Relaxed surfaces of Rb2Zn2HgGeTe6 (C2/c)

Miller indices refer to the conventional cell with roughly a = 12.3 Å, b = 12.3 Å, c = 23.2 Å, beta = 97.4°. A slab's termination, or an adsorbate's site, needn't be the most stable one. Unless it was free, the lattice is the bulk crystal's, which may come from another functional.

A (001) slab (4 Ge, 4 Hg, 8 Rb, 24 Te and 8 Zn atoms), relaxed in r2SCAN:
48
Lattice="8.6947 0 0 -0.0148 8.6947 0 0 0 36.5008" pbc="T T F"
Te 8.52 1.105 7.877
Te 0.141 5.332 7.875
Rb 4.618 0.996 8.788
Rb 4.041 5.44 8.786
Ge 8.679 3.219 9.372
Zn 8.67 7.565 9.459
Te 2.176 3.129 10.838
Te 6.481 3.313 10.83
Te 6.462 7.381 10.846
Te 2.183 7.747 10.846
Hg 6.418 0.955 12.48
Zn 2.133 1.069 12.512
Zn 6.528 5.364 12.516
Hg 2.241 5.49 12.494
Te 4.172 0.961 14.146
Te 0.062 0.993 14.169
Te 8.594 5.435 14.179
Te 4.493 5.473 14.153
Zn 4.323 3.215 15.408
Ge 8.683 3.21 15.566
Rb 2.187 7.346 16.433
Rb 6.453 7.8 16.429
Te 6.547 3.027 17.042
Te 2.113 3.382 17.051
Te 0.005 7.449 19.45
Te 4.266 7.804 19.458
Rb 4.36 3.032 20.072
Rb 8.626 3.485 20.067
Ge 2.13 7.621 20.935
Zn 6.49 7.616 21.093
Te 2.071 1.144 22.332
Te 2.219 5.397 22.322
Te 6.32 5.359 22.348
Te 6.656 1.176 22.355
Zn 0 1.067 23.989
Hg 4.41 1.181 24.021
Hg 8.572 5.342 24.006
Zn 4.285 5.468 23.985
Te 8.63 3.084 25.655
Te 4.351 3.45 25.655
Te 4.332 7.518 25.671
Te 8.637 7.702 25.663
Zn 2.143 3.266 27.042
Ge 2.134 7.612 27.129
Rb 6.21 1.141 27.712
Rb 6.772 5.391 27.715
Te 2.307 1.031 28.624
Te 1.977 5.499 28.626

A (11-1) slab (8 Ge, 8 Hg, 16 Rb, 48 Te and 16 Zn atoms), relaxed in r2SCAN:
96
Lattice="8.6947 0 0 -2.1479 23.9197 0 0 0 33.1557" pbc="T T F"
Te 7.519 5.262 7.834
Te 3.302 5.056 8.241
Zn 1.074 6.191 8.546
Te 0.928 17.586 9.061
Te 5.498 17.756 9.264
Rb 5.435 7.856 9.353
Te 0.939 8.643 9.734
Hg 3.161 16.538 10.248
Rb 7.564 0.199 10.272
Zn -1.106 16.599 10.277
Hg 7.426 4.602 10.459
Rb 3.251 0.056 10.647
Te 3.299 21.063 10.556
Zn 3.248 4.423 10.704
Rb 1.452 12.031 10.755
Te -1.12 21.094 10.802
Te 5.317 11.701 10.944
Zn 1.091 19.478 10.933
Ge 5.422 19.668 11.094
Te 5.327 2.871 11.227
Te 1.108 2.89 11.276
Ge 1.078 7.892 12.18
Te -0.978 14.895 12.176
Te 3.305 6.524 12.391
Te 3.223 14.943 12.479
Te 7.538 6.585 12.587
Ge 5.471 13.537 12.641
Te 1.279 18.801 13.443
Te 5.409 18.774 13.556
Ge 1.062 2.058 13.744
Zn 5.479 2.19 13.72
Rb 5.231 9.37 13.838
Te 1.266 9.926 13.814
Zn 3.295 17.205 13.967
Te 7.655 0.535 14.073
Hg -0.888 17.168 14.063
Te 3.212 0.656 14.32
Rb -1.025 21.53 14.819
Zn 7.625 5.496 14.993
Hg 3.365 5.559 15.038
Te 5.649 12.838 15.135
Rb 0.833 13.409 15.148
Rb 3.25 21.624 15.172
Te 1.019 3.954 15.558
Te 5.592 3.961 15.606
Zn 1.13 8.926 16.341
Te 3.158 16.172 16.341
Te 7.557 7.669 16.493
Te -1.01 16.251 16.663
Te 3.388 7.747 16.814
Zn 5.417 14.994 16.815
Te 0.955 19.958 17.55
Te 5.528 19.966 17.598
Rb 3.296 2.296 17.984
Rb 5.713 10.511 18.008
Te 0.898 11.082 18.021
Hg 3.182 18.36 18.117
Zn -1.078 18.424 18.162
Rb 7.571 2.389 18.337
Te 3.335 23.263 18.836
Hg 7.435 6.751 19.092
Te -1.108 23.384 19.083
Zn 3.252 6.715 19.189
Te 5.28 13.994 19.342
Rb 1.315 14.55 19.318
Zn 1.068 21.73 19.436
Ge 5.485 21.861 19.412
Te 1.138 5.146 19.6
Te 5.267 5.119 19.712
Ge 1.076 10.383 20.515
Te -0.991 17.335 20.569
Te 3.324 8.976 20.677
Te 3.241 17.395 20.764
Te 7.525 9.025 20.979
Ge 5.469 16.027 20.975
Te 1.22 21.048 21.928
Te 5.439 21.03 21.88
Ge 1.125 4.252 22.062
Zn 5.456 4.442 22.223
Te 1.23 12.219 22.212
Te 7.667 2.825 22.354
Rb 5.095 11.889 22.4
Zn 3.299 19.497 22.452
Rb 3.296 23.864 22.508
Te 3.248 2.857 22.599
Hg -0.879 19.318 22.697
Zn 7.653 7.321 22.879
Hg 3.386 7.382 22.908
Rb -1.017 23.721 22.884
Te 5.608 15.277 23.422
Rb 1.112 16.064 23.803
Te 1.049 6.164 23.891
Te 5.618 6.334 24.095
Zn 5.473 17.729 24.609
Te 3.244 18.864 24.915
Te -0.972 18.658 25.322

A (110) slab (8 Ge, 8 Hg, 16 Rb, 48 Te and 16 Zn atoms), relaxed in r2SCAN:
96
Lattice="8.6947 0 0 -2.133 23.1022 0 0 0 32.5661" pbc="T T F"
Te 5.2 4.43 7.75
Te 1.085 4.312 7.987
Rb 5.787 10.399 8.535
Te 0.906 10.508 8.476
Te 3.124 15.772 8.646
Hg 7.433 5.686 8.72
Zn 3.179 5.641 8.77
Te -1.097 16.306 8.985
Zn 5.419 15.163 9.513
Te 7.572 1.302 9.849
Zn 5.371 2.934 9.945
Te 3.155 1.317 10.15
Ge 0.998 2.772 10.133
Rb -1.113 21.421 10.197
Te 3.306 7.67 10.317
Rb 3.228 21.475 10.395
Ge 1.04 9.07 10.516
Te 7.481 7.662 10.616
Rb 0.887 13.564 10.556
Te 5.442 12.942 11.146
Hg 3.043 16.989 11.061
Zn -1.088 17.319 11.319
Te 1.027 18.895 11.553
Te 5.431 18.869 11.602
Te 5.551 4.042 12.294
Te 0.998 4.109 12.381
Zn 7.562 5.709 12.489
Hg 3.408 5.793 12.58
Te 1.207 10.277 12.804
Rb 5.084 9.743 12.986
Ge 5.525 14.134 13.425
Te -0.975 15.555 13.35
Te 3.261 15.445 13.544
Zn 1.151 20.004 13.895
Ge 5.45 20.137 13.875
Te -1.101 21.632 14.083
Te 3.341 21.69 14.078
Rb 3.262 1.619 14.161
Rb 7.558 1.595 14.513
Te 7.442 7.188 14.614
Zn 1 8.461 14.822
Te 3.257 7.174 14.966
Rb 0.927 13.079 15.326
Te 5.763 12.443 15.398
Zn 3.342 16.967 15.707
Hg -0.942 16.931 15.818
Te 5.416 18.601 16.002
Te 1.303 18.584 16.052
Te 5.244 3.714 16.515
Te 1.131 3.697 16.564
Hg 7.488 5.367 16.748
Zn 3.205 5.331 16.859
Rb 5.62 9.219 17.24
Te 0.784 9.855 17.168
Te 3.29 15.124 17.6
Zn 5.547 13.837 17.744
Te -0.896 15.11 17.952
Rb -1.011 20.703 18.053
Rb 3.285 20.679 18.405
Te 3.206 0.608 18.488
Te 7.648 0.666 18.483
Ge 1.097 2.161 18.691
Zn 5.396 2.294 18.671
Te 3.285 6.853 19.022
Ge 1.022 8.164 19.141
Te 7.522 6.743 19.216
Rb 1.463 12.555 19.58
Te 5.34 12.021 19.763
Hg 3.139 16.505 19.986
Zn -1.015 16.589 20.077
Te 5.549 18.189 20.185
Te 0.996 18.256 20.272
Te 1.116 3.429 20.965
Te 5.52 3.403 21.013
Zn 7.635 4.979 21.247
Te 1.105 9.356 21.42
Hg 3.504 5.309 21.505
Rb 5.66 8.734 22.01
Te -0.935 14.636 21.95
Ge 5.507 13.228 22.05
Rb 3.318 0.823 22.171
Te 3.241 14.628 22.249
Rb 7.66 0.877 22.369
Ge 5.549 19.526 22.433
Te 3.392 20.981 22.416
Zn 1.176 19.364 22.621
Te -1.025 20.996 22.717
Zn 1.128 7.135 23.053
Te 7.644 5.992 23.581
Hg -0.886 16.612 23.846
Zn 3.368 16.657 23.796
Te 3.423 6.526 23.92
Rb 0.76 11.899 24.031
Te 5.641 11.79 24.091
Te 5.462 17.986 24.579
Te 1.347 17.868 24.816

A (11-3) slab (8 Ge, 8 Hg, 16 Rb, 48 Te and 16 Zn atoms), relaxed in r2SCAN with the first 34 atoms held:
96
Lattice="8.6947 0 0 -2.1775 33.2057 0 0 0 28.0609" pbc="T T F"
Te -0.985 20.345 11.942
Rb 0.869 17.107 11.987
Hg 3.174 22.855 12.078
Ge 1.061 10.828 12.215
Zn -1.094 22.951 12.154
Te 5.652 16.617 12.37
Te 1.232 13.391 12.611
Zn 5.457 19.351 12.737
Hg 7.496 7.054 12.848
Zn 3.217 7.158 12.932
Rb 5.183 13.022 13.116
Te 3.288 9.805 13.154
Te 7.539 9.908 13.274
Rb -1.042 30.192 13.661
Te 1.277 27.274 14.009
Te 5.362 27.26 13.973
Rb 3.225 30.532 13.99
Rb 3.292 2.674 14.071
Te 1.155 5.946 14.088
Te 5.24 5.932 14.052
Rb 7.559 3.013 14.399
Te -1.022 23.298 14.787
Rb 1.335 20.184 14.945
Te 3.229 23.401 14.907
Zn 3.3 26.047 15.128
Hg -0.979 26.152 15.213
Zn 1.061 13.855 15.324
Te 5.286 19.815 15.45
Te 0.865 16.589 15.691
Ge 5.456 22.378 15.846
Zn 7.611 10.255 15.907
Hg 3.344 10.351 15.983
Te 7.503 12.86 16.119
Rb 5.648 16.099 16.074
Te 5.292 21.244 8.004
Rb 3.198 24.205 8.165
Te -1.065 16.928 8.648
Te 3.324 17.147 8.764
Rb 1.507 14.031 8.918
Te 2.085 32.195 9.05
Rb 5.349 30.295 9.248
Hg 7.052 19.55 9.311
Zn 3.871 19.605 9.325
Te 5.276 13.573 9.432
Te 0.857 10.392 9.667
Ge 5.455 16.087 9.816
Te 7.409 6.652 9.92
Zn 0.968 7.82 9.963
Rb 5.664 10.095 9.959
Ge 0.789 0.283 10.24
Te 3.354 6.991 10.213
Te 3.347 27.552 10.294
Hg 3.198 4.317 10.387
Zn 7.634 4.212 10.495
Te -1.12 27.826 10.545
Zn 5.754 0.397 10.581
Te 5.547 23.974 10.809
Te 0.923 24.017 10.891
Te 5.499 2.901 11.05
Te 0.995 2.842 11.202
Ge 5.479 26.514 11.415
Zn 1.095 26.521 11.488
Te 0.804 32.471 11.483
Te 3.139 20.091 11.762
Te 5.484 32.733 12.11
Te 1.033 0.473 15.95
Te 3.378 13.115 16.299
Te 5.713 0.735 16.578
Ge 1.038 6.691 16.646
Zn 5.422 6.685 16.573
Te 5.523 30.364 16.859
Te 1.019 30.304 17.011
Te 5.595 9.189 17.169
Te 0.97 9.232 17.252
Te 7.637 5.38 17.516
Zn 0.763 32.809 17.48
Zn -1.117 28.994 17.566
Hg 3.32 28.889 17.673
Te 3.17 5.654 17.767
Te 3.163 26.215 17.848
Ge 5.728 32.923 17.821
Rb 0.854 23.111 18.102
Zn 5.549 25.386 18.098
Te -0.892 26.554 18.141
Ge 1.062 17.119 18.244
Te 5.66 22.814 18.394
Te 1.241 19.633 18.629
Zn 2.646 13.6 18.736
Rb 1.168 2.911 18.813
Hg -0.534 13.656 18.75
Te 4.433 1.01 19.011
Rb 5.011 19.175 19.143
Te 3.193 16.059 19.296
Te 7.582 16.278 19.413
Rb 3.319 9.001 19.896
Te 1.226 11.961 20.057
